Relaxed surfaces of AuZnGa (F-43m)

Miller indices refer to the conventional cell with roughly a = 6.1 Å. A slab's termination, or an adsorbate's site, needn't be the most stable one. Unless it was free, the lattice is the bulk crystal's, which may come from another functional.

A (111) slab (4 Au, 4 Ga and 4 Zn atoms), relaxed in r2SCAN with the first 6 atoms held:
12
Lattice="4.27 0 0 -2.135 3.698 0 0 0 26.4226" pbc="T T F"
Zn 0 0 10.596
Au 0 2.465 11.468
Ga 2.135 1.233 12.34
Zn 0 2.465 14.083
Au 2.135 1.233 14.955
Ga 0 0 15.826
Zn 2.135 1.233 7.497
Au 0 0 7.988
Ga 0 2.465 8.804
Zn 2.135 1.233 17.556
Au 0 0 18.475
Ga 0 2.465 19.195

A (211) slab (10 Au, 10 Ga and 10 Zn atoms), relaxed in r2SCAN with the first 12 atoms held:
30
Lattice="4.27 0 0 0 10.4594 0 0 0 27.7792" pbc="T T F"
Au 2.135 0 12.041
Ga 2.135 2.615 12.041
Zn 2.135 7.845 12.041
Zn 0 4.358 13.273
Au 0 6.973 13.273
Ga 0 9.588 13.273
Zn 2.135 0.872 14.506
Au 2.135 3.486 14.506
Ga 2.135 6.101 14.506
Au 0 0 15.739
Ga 0 2.615 15.739
Zn 0 7.845 15.739
Au 0 0.92 8.734
Zn 0 8.684 8.847
Zn 2.135 2.401 9.114
Ga 2.135 10.074 9.381
Au 2.135 7.427 9.513
Zn 2.135 4.884 9.884
Au 0 3.596 10.591
Ga 0 6.301 10.669
Zn 0 1.112 11.295
Ga 2.135 9.394 16.596
Au 2.135 6.856 17.003
Zn 2.135 4.235 17.076
Ga 0 5.781 18.173
Au 0 3.207 18.282
Zn 0 0.551 18.38
Ga 2.135 1.983 19.007
Au 2.135 9.706 19.12
Ga 0 8.17 19.167

A (331) slab (10 Au, 10 Ga and 10 Zn atoms), relaxed in r2SCAN with the first 12 atoms held:
30
Lattice="4.27 0 0 2.135 9.3063 0 0 0 27.3811" pbc="T T F"
Zn 2.135 2.449 11.266
Au 4.27 0.98 11.612
Ga 4.27 8.817 11.959
Zn 4.27 5.878 12.652
Au 2.135 4.408 12.998
Ga 4.27 2.939 13.344
Zn 0 0 14.037
Au 4.27 7.837 14.383
Ga 2.135 6.367 14.73
Zn 2.135 3.429 15.422
Au 4.27 1.959 15.769
Ga 2.135 0.49 16.115
Ga 4.316 7.302 7.578
Au 2.179 8.747 7.581
Zn 2.177 0.853 7.821
Zn 4.304 4.792 8.476
Au 2.175 3.309 8.775
Ga 4.31 1.859 9.095
Zn 2.152 8.207 10.093
Au 4.287 6.78 10.243
Ga 2.153 5.282 10.494
Zn 4.266 6.988 16.872
Au 2.135 5.474 17.126
Ga 4.273 4.025 17.332
Zn 4.262 0.968 18.195
Au 4.26 8.862 18.679
Ga 2.125 7.365 19.012
Zn 2.119 4.723 19.646
Au 4.253 3.194 19.763
Ga 2.119 1.82 19.97

A (110) slab (7 Au, 7 Ga and 7 Zn atoms), relaxed in r2SCAN:
21
Lattice="4.27 0 0 0 6.0387 0 0 0 27.0301" pbc="T T F"
Ga 2.135 4.485 7.027
Au 0 5.907 7.169
Zn 2.135 1.318 7.332
Ga 0 1.539 9.245
Au 2.135 3.069 9.205
Zn 0 4.514 9.371
Au 0 0.076 11.404
Zn 2.135 1.581 11.388
Ga 2.135 4.579 11.367
Ga 0 1.602 13.515
Au 2.135 3.088 13.515
Zn 0 4.582 13.515
Au 0 0.076 15.626
Zn 2.135 1.581 15.642
Ga 2.135 4.579 15.663
Zn 0 4.514 17.659
Ga 0 1.539 17.785
Au 2.135 3.069 17.825
Zn 2.135 1.318 19.698
Au 0 5.907 19.861
Ga 2.135 4.485 20.003
